Relaxed point defects in SrGaTaO5 (C2/c)

Each is one defect in a periodic cell, named by the atoms that it adds and removes. Nearby atoms may have rearranged, and its site needn't be the most stable one. Unless it was free, the lattice is the bulk crystal's, which may come from another functional.

O in place of one Ta atom (Ga10O51Sr10Ta9, charge +1, atomic moments summing to 1.6 μB), loosely relaxed in r2SCAN:
80
Lattice="6.5251 4.6195 -6.8097 7.2991 4.6195 6.8667 10.3682 -4.6195 0.0428" pbc="T T T"
O 16.14 0.301 -5.34
Ga 12.668 1.737 -5.113
Sr 9.121 3.113 -5.098
O 11.539 2.773 -4.08
O 13.586 0.549 -4.017
O 4.546 2.727 -4.015
O 10.083 5.174 -3.97
Ta 8.463 0.007 -3.384
Ta 11.918 4.605 -3.382
Ta 15.262 -0.095 -3.257
O 6.785 4.072 -2.908
O 10.302 -0.49 -2.847
O 15.708 1.821 -2.821
O 13.712 4.087 -2.809
O 8.813 1.872 -2.735
O 12.278 6.495 -2.693
Ga 11.245 -1.654 -1.757
O 7.738 -0.58 -1.675
Sr 11.135 1.606 -1.664
Ga 7.641 2.882 -1.749
Ga 14.621 2.909 -1.73
O 11.111 4.075 -1.691
Ga 11.056 7.388 -1.705
O 14.618 -0.599 -1.611
Sr 17.95 1.549 -1.576
O 18.052 4.022 -1.63
Sr 14.545 6.285 -1.63
Sr 4.128 1.518 -1.521
O 10.008 -2.601 -0.746
O 6.547 1.819 -0.714
O 13.503 1.88 -0.667
O 9.912 6.44 -0.672
O 5.145 -0.607 -0.565
O 8.475 4.02 -0.557
O 15.498 4.081 -0.62
O 16.879 6.507 -0.625
O 12.092 -0.538 -0.544
Ta 6.92 -0.009 0.029
O 22.091 3.786 0.025
Ta 13.85 0.09 0.144
Ta 10.281 4.575 0.066
Ta 17.255 4.659 0.075
O 2.402 0.634 0.349
O 23.482 4.139 0.451
O 15.706 0.634 0.554
O 12.124 5.122 0.628
O 19.071 5.202 0.636
O 7.327 -1.875 0.7
O 8.722 0.534 0.661
O 10.701 2.724 0.7
O 14.325 -1.721 0.837
O 17.625 2.82 0.765
O 13.919 7.402 0.757
Sr 6.306 3.098 1.617
Sr 9.685 -1.602 1.655
O 6.127 0.601 1.707
Sr 19.936 3.038 1.741
O 9.561 5.183 1.705
O 16.448 5.239 1.739
Ga 13.191 -2.793 1.798
O 13.126 0.612 1.815
Ga 9.593 1.714 1.782
Ga 16.529 1.748 1.783
Sr 13.005 3.068 1.816
Ga 12.873 6.238 1.851
O 11.966 -1.85 2.768
O 10.532 0.523 2.841
O 8.502 2.75 2.844
O 15.383 2.781 2.799
O 17.39 0.573 2.897
O 13.935 5.182 2.888
Ta 12.278 0.006 3.534
Ta 8.807 4.631 3.562
O 10.705 4.097 3.992
O 19.632 1.922 4.098
O 14.133 -0.522 4.172
O 12.651 1.841 4.18
Sr 15.021 1.561 5.174
Ga 11.496 2.916 5.163
O 8.105 4.173 5.198

O in place of one Ta atom (Ga10O51Sr10Ta9, charge +3, atomic moments summing to 1.7 μB), loosely relaxed in r2SCAN:
80
Lattice="6.5251 4.6195 -6.8097 7.2991 4.6195 6.8667 10.3682 -4.6195 0.0428" pbc="T T T"
O 15.906 0.403 -5.396
Ga 12.694 1.722 -5.103
Sr 9.198 3.055 -5.112
O 4.624 2.728 -4.117
O 11.551 2.79 -4.111
O 10.089 5.174 -4.087
O 13.527 0.525 -3.948
Ta 11.94 4.625 -3.477
Ta 15.283 -0.1 -3.29
O 6.797 4.068 -2.919
O 10.251 -0.55 -2.833
O 15.711 1.808 -2.845
O 8.805 1.851 -2.757
O 13.706 4.062 -2.835
O 12.293 6.48 -2.672
Ga 11.328 -1.585 -1.816
Sr 11.172 1.57 -1.753
Ga 7.661 2.889 -1.754
Ga 14.619 2.869 -1.757
O 11.107 4.027 -1.757
O 7.764 -0.61 -1.652
Sr 14.676 6.134 -1.747
Ga 11.04 7.422 -1.744
O 14.655 -0.612 -1.628
Sr 4.217 1.516 -1.602
Sr 17.93 1.537 -1.565
O 18.095 4.013 -1.609
O 6.568 1.821 -0.72
O 13.527 1.861 -0.666
O 9.933 6.402 -0.719
O 5.137 -0.583 -0.566
O 12.105 -0.484 -0.604
O 8.51 4.025 -0.558
O 15.528 4.016 -0.648
O 16.898 6.446 -0.592
O 11.239 -3.975 -0.549
O 10.47 -2.796 -0.549
O 21.923 4.059 -0.184
Ta 10.371 4.533 -0.103
Ta 6.948 -0.015 -0.005
Ta 13.86 0.069 0.121
Ta 17.267 4.602 0.097
O 1.982 0.689 0.261
O 23.226 4.116 0.475
O 7.322 -1.877 0.691
O 14.246 -1.813 0.736
O 8.719 0.542 0.671
O 15.7 0.58 0.661
O 10.704 2.743 0.701
O 12.081 5.127 0.654
O 19.047 5.201 0.671
O 14.309 6.979 0.704
O 17.652 2.763 0.823
Sr 6.231 3.069 1.641
Sr 20.035 3.094 1.613
Sr 9.618 -1.573 1.734
O 6.159 0.623 1.692
Sr 13.073 3.022 1.715
O 9.572 5.215 1.675
O 16.397 5.179 1.738
Ga 13.122 -2.755 1.807
O 13.065 0.56 1.775
Ga 9.59 1.728 1.762
Ga 13.004 6.21 1.811
Ga 16.54 1.722 1.858
O 11.903 -1.838 2.776
O 15.37 2.743 2.825
O 8.477 2.825 2.807
O 10.46 0.574 2.922
O 13.852 5.082 2.98
O 17.371 0.542 3.102
Ta 8.902 4.724 3.279
Ta 12.248 0.023 3.529
Ta 15.714 4.618 3.476
O 14.116 -0.522 4.086
O 12.632 1.876 4.145
O 19.644 1.907 4.063
O 10.383 4.038 4.314
Sr 15.011 1.574 5.144
Ga 11.515 2.865 5.232

O in place of one Ta atom (Ga10O51Sr10Ta9, charge -1, atomic moments summing to 1.7 μB), loosely relaxed in r2SCAN:
80
Lattice="6.5251 4.6195 -6.8097 7.2991 4.6195 6.8667 10.3682 -4.6195 0.0428" pbc="T T T"
Sr 9.246 3.125 -5.186
O 16.371 0.351 -5.103
Ga 12.673 1.737 -5.086
O 11.545 2.768 -4.059
O 13.606 0.549 -4.019
O 4.569 2.743 -4.04
O 10.082 5.173 -3.955
Ta 8.464 -0.004 -3.383
Ta 11.903 4.63 -3.355
Ta 15.309 -0.085 -3.275
O 10.287 -0.485 -2.853
O 15.713 1.829 -2.796
O 6.78 4.058 -2.781
O 13.727 4.099 -2.827
O 8.809 1.86 -2.723
O 12.241 6.487 -2.669
Ga 11.158 -1.691 -1.689
O 7.665 -0.581 -1.702
Sr 11.144 1.584 -1.67
Ga 7.648 2.847 -1.702
Ga 14.617 2.916 -1.741
O 11.146 4.028 -1.684
O 14.63 -0.601 -1.622
Sr 17.942 1.537 -1.581
Ga 21.412 2.836 -1.614
O 18.081 4.036 -1.632
Sr 14.53 6.256 -1.634
Sr 4.079 1.535 -1.508
O 9.866 6.337 -0.779
O 6.507 1.812 -0.697
O 13.506 1.901 -0.673
O 16.888 6.493 -0.663
O 9.959 -2.476 -0.629
O 12.138 -0.51 -0.603
O 15.5 4.067 -0.61
O 5.094 -0.609 -0.52
O 8.498 3.969 -0.511
O 21.762 3.933 -0.175
Ta 6.909 -0.021 0.031
Ta 13.856 0.088 0.113
Ta 10.288 4.587 0.064
Ta 17.259 4.655 0.065
O 2.381 0.699 0.334
O 15.721 0.645 0.542
O 8.705 0.553 0.617
O 12.164 5.195 0.578
O 13.452 8.787 0.607
O 7.3 -1.86 0.723
O 10.747 2.723 0.695
O 19.033 5.233 0.674
O 17.653 2.819 0.756
O 14.317 -1.697 0.859
O 14.102 7.491 0.948
Sr 9.698 -1.644 1.6
Sr 6.284 3.09 1.65
Sr 20.024 3.053 1.647
O 6.116 0.595 1.712
Ga 9.609 1.709 1.747
O 9.621 5.196 1.704
O 16.431 5.246 1.72
Ga 13.169 -2.8 1.792
O 13.104 0.643 1.776
Ga 16.55 1.749 1.775
Sr 13.022 3.089 1.801
Ga 12.928 6.277 1.832
O 11.955 -1.854 2.769
O 10.537 0.523 2.817
O 8.507 2.742 2.775
O 15.398 2.784 2.773
O 17.395 0.561 2.878
O 13.93 5.172 2.874
Ta 12.309 0.004 3.506
Ta 8.803 4.621 3.586
O 14.13 -0.565 4.021
O 10.723 4.108 3.995
O 19.578 1.904 4.137
O 12.679 1.843 4.176
Ga 11.522 2.913 5.142
O 8.105 4.004 5.119
Sr 15.152 1.485 5.264

O in place of one Ta atom (Ga10O51Sr10Ta9, charge -3), loosely relaxed in r2SCAN:
80
Lattice="6.5251 4.6195 -6.8097 7.2991 4.6195 6.8667 10.3682 -4.6195 0.0428" pbc="T T T"
Sr 9.028 3.295 -5.388
O 15.91 0.607 -5.031
Ga 12.655 1.721 -5.039
O 11.454 2.81 -4.144
O 4.536 2.746 -3.99
O 13.399 0.582 -3.781
O 10.037 5.224 -3.831
Ta 15.344 0.043 -3.436
Ta 8.501 0.061 -3.403
Ta 11.839 4.617 -3.404
O 10.323 -0.462 -2.892
O 6.804 4.078 -2.859
O 13.629 4.054 -2.752
O 12.267 6.483 -2.717
O 8.826 1.857 -2.634
O 15.688 1.876 -2.622
Sr 11.254 1.573 -1.758
Ga 11.137 -1.695 -1.667
O 7.653 -0.532 -1.718
Ga 7.598 2.873 -1.724
O 11.084 4.029 -1.677
Sr 14.568 6.244 -1.704
Ga 11.005 7.335 -1.718
Ga 14.587 2.945 -1.63
O 18.058 4.024 -1.607
O 14.656 -0.565 -1.547
Sr 17.886 1.536 -1.531
Sr 4.002 1.575 -1.398
O 9.836 -2.427 -0.747
O 6.484 1.821 -0.693
O 9.833 6.34 -0.739
O 16.957 6.494 -0.677
O 5.102 -0.602 -0.586
O 12.121 -0.517 -0.555
O 15.5 4.134 -0.555
O 13.48 1.951 -0.537
O 8.413 3.97 -0.468
O 13.226 8.196 -0.296
O 22.15 3.494 -0.104
Ta 6.884 -0.029 0.003
Ta 13.915 0.074 0.071
Ta 10.26 4.535 0.05
Ta 17.299 4.678 0.076
O 2.424 0.794 0.345
O 15.761 0.691 0.605
O 19.145 5.169 0.648
O 13.948 7.228 0.613
O 7.25 -1.854 0.739
O 8.662 0.526 0.656
O 10.697 2.679 0.672
O 12.061 5.092 0.668
O 17.645 2.844 0.839
O 14.373 -1.616 0.977
Sr 9.771 -1.698 1.502
Sr 6.348 3.108 1.591
O 6.064 0.602 1.699
Ga 9.597 1.666 1.749
Ga 2.819 1.817 1.736
O 9.554 5.205 1.689
O 16.524 5.325 1.742
O 13.107 0.626 1.832
Sr 19.955 3.05 1.829
Ga 12.84 6.289 1.821
Ga 16.565 1.75 1.875
Sr 12.979 3.076 1.885
O 11.99 -1.836 2.815
O 8.511 2.746 2.754
O 15.399 2.804 2.831
O 14.004 5.243 2.785
O 10.513 0.534 2.877
O 17.4 0.522 2.992
Ta 12.312 0.004 3.49
Ta 8.895 4.617 3.55
O 10.901 4.131 3.773
O 19.564 1.909 4.122
O 14.126 -0.522 4.192
O 12.685 1.842 4.193
Ga 11.498 2.956 5.072
O 8.664 3.919 5.183
Sr 15.072 1.545 5.314

O in place of one Ta atom (Ga10O51Sr10Ta9, charge -5), loosely relaxed in r2SCAN:
80
Lattice="6.5251 4.6195 -6.8097 7.2991 4.6195 6.8667 10.3682 -4.6195 0.0428" pbc="T T T"
Sr 9.108 3.187 -5.328
O 16.093 0.599 -5.021
Ga 12.72 1.701 -5.017
O 4.611 2.736 -4.067
O 11.54 2.785 -4.057
O 13.489 0.566 -3.787
O 10.037 5.197 -3.822
Ta 15.418 -0.007 -3.495
Ta 8.466 0.016 -3.398
Ta 11.864 4.624 -3.367
O 10.336 -0.485 -2.91
O 6.85 4.058 -2.827
O 13.692 4.104 -2.769
O 8.835 1.839 -2.67
O 15.761 1.867 -2.652
O 12.257 6.482 -2.727
Ga 11.164 -1.675 -1.678
Sr 11.228 1.572 -1.749
Ga 7.651 2.859 -1.699
Ga 14.623 2.927 -1.705
O 7.761 -0.591 -1.649
O 14.712 -0.606 -1.587
Sr 18.028 1.534 -1.649
Ga 21.432 2.843 -1.646
O 11.157 4.014 -1.647
O 18.138 4.049 -1.629
Sr 4.093 1.531 -1.464
Sr 14.424 6.298 -1.412
O 6.537 1.816 -0.662
O 9.951 6.343 -0.75
O 16.921 6.463 -0.735
O 9.927 -2.35 -0.645
O 5.192 -0.653 -0.627
O 12.161 -0.48 -0.619
O 13.513 1.93 -0.613
O 15.491 4.08 -0.563
O 8.511 3.984 -0.516
O 22.386 3.835 -0.422
Ta 6.939 -0.052 0.022
Ta 13.949 0.05 0.007
O 21.035 4.389 0.035
Ta 17.276 4.655 0.045
Ta 10.33 4.581 0.098
O 2.579 0.675 0.281
O 15.77 0.653 0.577
O 8.694 0.561 0.677
O 10.744 2.7 0.717
O 17.677 2.797 0.733
O 12.118 5.119 0.71
O 7.298 -1.835 0.809
O 18.904 5.29 0.836
O 14.364 7.005 0.824
O 14.353 -1.647 0.921
Sr 9.751 -1.673 1.581
O 6.05 0.577 1.692
Ga 2.832 1.74 1.678
Sr 6.278 3.076 1.699
O 9.538 5.194 1.699
O 16.404 5.185 1.728
O 13.114 0.631 1.755
Ga 9.623 1.693 1.788
Ga 16.58 1.759 1.793
Sr 13.058 3.062 1.803
Sr 19.972 3.058 1.793
Ga 13.085 6.323 1.805
O 12.011 -1.864 2.748
O 10.56 0.511 2.838
O 8.508 2.753 2.767
O 15.411 2.77 2.785
O 17.377 0.565 2.938
O 13.895 5.1 3.012
Ta 12.38 -0.011 3.43
Ta 8.815 4.609 3.611
O 14.181 -0.581 3.968
O 10.737 4.09 3.958
O 12.718 1.837 4.134
O 19.59 1.893 4.152
Ga 11.549 2.888 5.091
O 8.149 4.014 5.143
Sr 15.27 1.458 5.277

O in place of one Ta atom (Ga10O51Sr10Ta9, charge -7), loosely relaxed in r2SCAN:
80
Lattice="6.5251 4.6195 -6.8097 7.2991 4.6195 6.8667 10.3682 -4.6195 0.0428" pbc="T T T"
Sr 9.127 3.277 -5.53
O 16.032 0.634 -4.969
Ga 12.64 1.667 -4.998
O 11.397 2.708 -4.099
O 4.612 2.732 -4.027
O 9.948 5.119 -3.853
O 13.462 0.562 -3.755
Ta 8.452 -0.003 -3.355
Ta 15.402 -0.016 -3.435
Ta 11.814 4.56 -3.404
O 10.309 -0.565 -2.867
O 13.655 3.94 -2.918
O 6.846 4.04 -2.816
O 15.761 1.848 -2.572
O 8.836 1.763 -2.542
O 12.088 6.216 -2.536
Sr 11.255 1.484 -1.757
Sr 18.129 1.548 -1.729
Ga 7.643 2.859 -1.656
Ga 14.589 2.944 -1.686
O 11.16 3.857 -1.657
Ga 11.176 -1.739 -1.618
O 7.662 -0.636 -1.629
O 18.074 4.027 -1.615
O 14.744 -0.575 -1.508
Sr 14.366 6.556 -1.45
Ga 21.639 3.064 -1.415
Sr 4.011 1.587 -1.338
O 10.028 6.299 -0.791
O 6.48 1.771 -0.743
O 16.992 6.401 -0.696
O 5.017 -0.599 -0.627
O 12.202 -0.521 -0.623
O 13.514 1.924 -0.575
O 8.536 4.036 -0.56
O 15.404 4.158 -0.583
O 9.922 -2.273 -0.522
Ta 6.819 -0.037 0.002
O 21.225 4.141 0
Ta 10.388 4.581 -0.024
Ta 17.219 4.65 0.05
Ta 13.948 0.068 0.095
O 2.38 0.853 0.327
O 17.647 2.752 0.647
O 12.181 5.119 0.644
O 8.562 0.55 0.726
O 10.677 2.665 0.686
O 7.172 -1.854 0.795
O 15.695 0.629 0.792
O 14.288 7.136 0.826
O 18.863 5.181 0.903
O 14.321 -1.635 1.018
Sr 9.607 -1.62 1.714
O 5.946 0.62 1.697
Sr 20.01 3.069 1.678
O 9.673 5.198 1.686
Ga 13.105 -2.817 1.815
O 13.002 0.651 1.773
Ga 9.542 1.709 1.779
Ga 16.615 1.816 1.826
O 16.363 5.157 1.763
Ga 13.077 6.318 1.816
Sr 12.926 3.089 1.935
Sr 5.959 3.26 2.411
O 11.887 -1.839 2.8
O 15.394 2.742 2.839
O 8.419 2.808 2.758
O 10.471 0.553 2.873
O 17.645 0.722 2.854
O 13.923 5.135 3.004
O 11.073 4.076 3.432
Ta 9.031 4.628 3.449
Ta 12.346 0.04 3.507
O 14.096 -0.652 3.947
O 12.612 1.835 4.227
O 19.634 1.866 4.199
O 6.35 3.888 4.824
Ga 11.303 3.028 4.985
O 9.385 3.842 5.135
Sr 15.315 1.393 5.429

O in place of one Ta atom (Ga10O51Sr10Ta9, charge +2, atomic moments summing to 0.9 μB), loosely relaxed in r2SCAN:
80
Lattice="6.5251 4.6195 -6.8097 7.2991 4.6195 6.8667 10.3682 -4.6195 0.0428" pbc="T T T"
O 15.86 0.392 -5.391
Sr 9.116 3.082 -5.164
Ga 12.685 1.714 -5.094
O 4.618 2.722 -4.113
O 11.532 2.792 -4.122
O 10.078 5.172 -4.083
O 13.485 0.518 -3.911
Ta 11.907 4.625 -3.471
Ta 15.274 -0.106 -3.325
O 15.701 1.818 -2.875
O 6.792 4.066 -2.924
O 10.259 -0.553 -2.818
O 8.805 1.851 -2.753
O 13.672 4.069 -2.81
O 12.253 6.48 -2.657
Ga 11.339 -1.601 -1.805
Sr 11.2 1.56 -1.774
Ga 7.649 2.882 -1.758
Ga 14.622 2.878 -1.772
O 11.08 4.01 -1.748
Ga 11.002 7.414 -1.715
O 7.77 -0.616 -1.645
O 14.672 -0.597 -1.634
Sr 4.211 1.531 -1.589
O 18.114 4.002 -1.607
Sr 14.588 6.145 -1.641
Sr 17.894 1.524 -1.549
O 6.569 1.804 -0.717
O 13.544 1.877 -0.659
O 15.542 4.016 -0.658
O 9.886 6.368 -0.725
O 10.498 -2.788 -0.584
O 5.142 -0.596 -0.563
O 12.141 -0.479 -0.612
O 0.944 0.629 -0.565
O 16.89 6.453 -0.608
O 8.483 4.005 -0.547
O 21.785 3.992 -0.121
Ta 10.348 4.516 -0.093
Ta 6.946 -0.025 0.003
Ta 13.889 0.075 0.117
O 2.225 0.841 0.101
Ta 17.271 4.609 0.091
O 23.177 4.191 0.38
O 7.322 -1.887 0.705
O 8.707 0.531 0.7
O 15.734 0.595 0.654
O 10.684 2.732 0.726
O 12.043 5.12 0.672
O 19.05 5.199 0.665
O 14.232 7.056 0.678
O 14.306 -1.765 0.78
O 17.653 2.771 0.827
Sr 20.026 3.074 1.632
Ga 13.13 -2.775 1.748
Sr 9.663 -1.617 1.676
O 6.146 0.617 1.7
Sr 13.063 3.034 1.737
Sr 6.249 3.074 1.664
O 9.52 5.185 1.678
O 16.429 5.18 1.746
O 13.084 0.574 1.774
Ga 9.579 1.711 1.802
Ga 13.029 6.243 1.773
Ga 16.55 1.727 1.87
O 11.934 -1.846 2.753
O 15.372 2.741 2.836
O 10.487 0.545 2.911
O 8.482 2.81 2.866
O 13.87 5.092 2.963
O 17.366 0.545 3.127
Ta 8.904 4.732 3.31
Ta 12.272 0.001 3.521
Ta 15.718 4.623 3.472
O 19.665 1.922 4.037
O 14.134 -0.526 4.075
O 12.649 1.862 4.154
O 10.439 4.047 4.266
Sr 15.067 1.539 5.173
Ga 11.523 2.862 5.22

O in place of one Ta atom (Ga10O51Sr10Ta9, charge +4, atomic moments summing to 0.9 μB), loosely relaxed in r2SCAN:
80
Lattice="6.5251 4.6195 -6.8097 7.2991 4.6195 6.8667 10.3682 -4.6195 0.0428" pbc="T T T"
O 16.055 0.277 -5.42
Ga 12.68 1.718 -5.141
Sr 9.11 3.043 -5.049
O 4.577 2.708 -4.071
O 11.534 2.768 -4.135
O 10.084 5.153 -4.067
O 13.571 0.53 -4.013
Ta 11.953 4.586 -3.5
Ta 15.269 -0.114 -3.271
O 10.258 -0.536 -2.855
O 13.717 4.04 -2.853
O 6.795 4.051 -2.934
O 15.708 1.794 -2.828
O 8.805 1.844 -2.739
O 12.291 6.463 -2.721
Ga 11.371 -1.527 -1.868
Ga 7.658 2.887 -1.75
O 11.109 4.026 -1.769
Sr 14.644 6.137 -1.753
Ga 11.012 7.35 -1.802
O 7.736 -0.62 -1.682
Sr 11.154 1.58 -1.729
Ga 14.621 2.868 -1.746
O 14.646 -0.613 -1.616
Sr 4.24 1.514 -1.621
O 18.054 4.014 -1.612
Sr 17.904 1.531 -1.542
O 6.57 1.81 -0.724
O 13.523 1.863 -0.656
O 9.911 6.396 -0.726
O 5.141 -0.588 -0.569
O 12.111 -0.477 -0.606
O 15.502 4.03 -0.629
O 11.41 -3.858 -0.547
O 10.583 -2.763 -0.486
O 8.504 4.019 -0.549
O 16.841 6.464 -0.549
Ta 10.367 4.525 -0.117
Ta 6.95 -0.023 -0.016
O 22.041 3.755 -0.026
Ta 13.865 0.088 0.141
Ta 17.254 4.606 0.102
O 1.988 0.695 0.364
O 23.368 4.121 0.362
O 12.105 5.115 0.6
O 19.071 5.191 0.61
O 13.956 7.352 0.614
O 7.343 -1.899 0.667
O 14.256 -1.812 0.74
O 8.724 0.527 0.656
O 15.702 0.582 0.663
O 10.71 2.74 0.688
O 17.635 2.77 0.828
Sr 6.262 3.062 1.607
Sr 20.01 3.089 1.627
O 6.159 0.607 1.678
Ga 9.594 1.721 1.74
Sr 13.076 3.032 1.704
O 9.619 5.207 1.679
Sr 9.596 -1.561 1.79
O 13.069 0.56 1.793
O 16.436 5.189 1.756
Ga 12.925 6.244 1.772
Ga 13.203 -2.69 1.911
Ga 16.532 1.725 1.868
O 11.904 -1.831 2.805
O 15.357 2.741 2.836
O 8.489 2.821 2.787
O 10.451 0.57 2.915
O 13.898 5.158 2.878
O 17.381 0.539 3.094
Ta 8.905 4.707 3.263
Ta 12.222 0.041 3.546
Ta 15.71 4.619 3.467
O 14.108 -0.525 4.121
O 19.639 1.898 4.063
O 12.603 1.883 4.172
O 10.337 4.042 4.372
Sr 14.962 1.56 5.16
Ga 11.477 2.862 5.269

O in place of one Ta atom (Ga10O51Sr10Ta9, charge -2, atomic moments summing to 0.9 μB), loosely relaxed in r2SCAN:
80
Lattice="6.5251 4.6195 -6.8097 7.2991 4.6195 6.8667 10.3682 -4.6195 0.0428" pbc="T T T"
O 6.165 4.195 -6.266
Sr 9.277 3.202 -5.275
O 16.351 0.365 -5.091
Ga 12.672 1.746 -5.063
O 4.562 2.758 -4.068
O 11.534 2.779 -4.051
O 13.589 0.549 -3.989
O 10.066 5.204 -3.821
Ta 8.485 0.012 -3.388
Ta 15.296 -0.099 -3.256
Ta 11.877 4.643 -3.336
O 10.304 -0.466 -2.882
O 15.717 1.814 -2.787
O 6.765 4.047 -2.767
O 13.727 4.106 -2.821
O 8.81 1.862 -2.699
O 12.262 6.494 -2.647
Ga 11.112 -1.71 -1.678
O 7.666 -0.544 -1.711
Sr 11.153 1.577 -1.676
Ga 7.634 2.835 -1.686
Ga 14.614 2.912 -1.747
Sr 14.555 6.251 -1.664
O 14.614 -0.637 -1.614
Sr 17.991 1.532 -1.648
Ga 21.429 2.853 -1.601
O 11.185 4.008 -1.645
O 18.099 4.041 -1.637
Sr 3.981 1.483 -1.357
O 9.887 6.332 -0.773
O 9.85 -2.421 -0.678
O 6.488 1.816 -0.667
O 13.503 1.895 -0.682
O 16.892 6.479 -0.698
O 5.148 -0.677 -0.55
O 12.126 -0.525 -0.596
O 15.507 4.058 -0.611
O 8.507 3.968 -0.515
O 21.748 3.946 -0.159
Ta 6.91 -0.027 0.034
Ta 13.849 0.073 0.117
Ta 10.297 4.578 0.066
Ta 17.263 4.66 0.064
O 2.466 0.651 0.351
O 15.718 0.659 0.519
O 8.704 0.558 0.617
O 12.167 5.202 0.589
O 10.758 2.719 0.708
O 17.669 2.823 0.739
O 19.04 5.249 0.675
O 7.307 -1.849 0.761
O 14.319 -1.649 0.925
O 14.11 7.505 0.939
Sr 9.732 -1.666 1.541
Sr 20.026 3.062 1.646
O 6.074 0.588 1.712
Ga 2.801 1.744 1.712
Ga 9.621 1.698 1.75
Ga 16.55 1.759 1.75
Sr 6.276 3.089 1.665
O 9.627 5.192 1.711
O 16.438 5.265 1.707
O 13.094 0.663 1.766
Sr 13.044 3.09 1.788
Ga 12.94 6.29 1.832
O 11.98 -1.858 2.76
O 10.534 0.496 2.811
O 17.401 0.562 2.837
O 8.513 2.734 2.763
O 15.409 2.797 2.758
O 13.945 5.175 2.855
Ta 12.32 -0.019 3.481
Ta 8.789 4.624 3.589
O 14.142 -0.559 4.02
O 10.702 4.109 4.007
O 12.678 1.84 4.138
O 19.553 1.896 4.145
Ga 11.527 2.895 5.112
O 8.045 3.989 5.086
Sr 15.107 1.514 5.295

O in place of one Ta atom (Ga10O51Sr10Ta9, charge -4, atomic moments summing to 0.9 μB), loosely relaxed in r2SCAN:
80
Lattice="6.5251 4.6195 -6.8097 7.2991 4.6195 6.8667 10.3682 -4.6195 0.0428" pbc="T T T"
Sr 8.956 3.263 -5.32
O 16.174 0.548 -5.03
Ga 12.689 1.719 -5.038
O 11.501 2.771 -4.083
O 4.598 2.727 -4.05
O 13.511 0.561 -3.864
O 10.056 5.241 -3.813
Ta 15.424 -0.008 -3.505
Ta 8.498 0.039 -3.401
Ta 11.861 4.59 -3.391
O 10.368 -0.477 -2.91
O 6.849 4.053 -2.821
O 13.674 4.066 -2.772
O 12.299 6.472 -2.761
O 8.841 1.855 -2.67
O 15.747 1.858 -2.684
Ga 10.997 7.311 -1.825
Ga 11.16 -1.68 -1.652
O 7.78 -0.572 -1.664
Sr 11.216 1.583 -1.703
Ga 7.654 2.864 -1.695
Ga 14.63 2.915 -1.701
O 11.137 4.04 -1.652
O 14.685 -0.601 -1.594
Sr 17.964 1.536 -1.579
O 18.112 4.044 -1.626
Sr 4.086 1.532 -1.453
Sr 14.454 6.269 -1.47
O 9.884 -2.381 -0.683
O 6.541 1.809 -0.675
O 9.925 6.379 -0.709
O 16.926 6.489 -0.697
O 5.197 -0.637 -0.63
O 12.141 -0.491 -0.573
O 13.511 1.932 -0.603
O 22.408 3.799 -0.585
O 15.508 4.077 -0.575
O 8.483 3.983 -0.488
Ta 6.944 -0.054 0.017
Ta 13.953 0.052 0.01
Ta 17.284 4.674 0.05
Ta 10.314 4.571 0.122
O 21.423 4.315 0.206
O 2.529 0.728 0.291
O 15.783 0.673 0.551
O 8.701 0.55 0.685
O 10.728 2.7 0.724
O 12.099 5.095 0.73
O 19.024 5.228 0.734
O 7.294 -1.859 0.767
O 17.669 2.823 0.77
O 14.246 7.029 0.755
O 14.391 -1.633 0.936
Sr 9.769 -1.701 1.551
Sr 6.349 3.083 1.618
O 6.069 0.569 1.687
Ga 2.852 1.775 1.683
O 9.52 5.203 1.707
O 16.455 5.251 1.732
O 13.13 0.627 1.783
Ga 9.61 1.688 1.799
Ga 16.571 1.756 1.796
Sr 13.065 3.056 1.81
Ga 13.054 6.299 1.818
Sr 19.907 3.05 1.898
O 12.024 -1.856 2.766
O 10.544 0.505 2.846
O 8.513 2.742 2.805
O 15.427 2.783 2.799
O 17.374 0.561 2.938
O 13.928 5.11 2.986
Ta 12.343 -0.004 3.434
Ta 8.803 4.6 3.638
O 10.723 4.102 3.981
O 14.155 -0.551 4.069
O 12.705 1.847 4.145
O 19.58 1.894 4.165
Ga 11.543 2.903 5.106
Sr 15.219 1.53 5.201
O 8.117 4.016 5.169
